Relaxed structures: Fm-3m GeTe(100) on Fm-3m PbS(100)

1 cell of GeTe(100) on 1 of PbS(100), with [01-1] along [011]; the film is strained by +0.0% and +0.0% in the plane and +0.2% along its normal. The learned potential PET-MAD placed the film on the substrate, for up to three pairs of terminations. DFT then relaxed up to 6 Å on each side of the interface, with the rest of the substrate held and the rest of the film rigid, and the same atoms of each slab alone.

The strained slab of Fm-3m GeTe(100) alone (8 Ge and 8 Te atoms), relaxed in r2SCAN+rVV10:
16
Lattice="4.2033 0 0 0 4.2033 0 0 0 34.56" pbc="T T F"
Te 4.147 4.077 6.821
Ge 2.044 2.207 7.067
Ge 4.154 0.027 9.645
Te 2.054 1.973 9.808
Ge 2.05 1.984 12.81
Te 4.152 4.085 12.81
Te 2.05 1.984 15.789
Ge 4.152 4.085 15.789
Ge 2.05 1.984 18.767
Te 4.152 4.085 18.767
Te 2.05 1.984 21.745
Ge 4.152 4.085 21.745
Te 4.152 3.99 24.777
Ge 2.047 2.076 24.889
Ge 4.156 0.051 27.555
Te 2.053 1.865 27.73
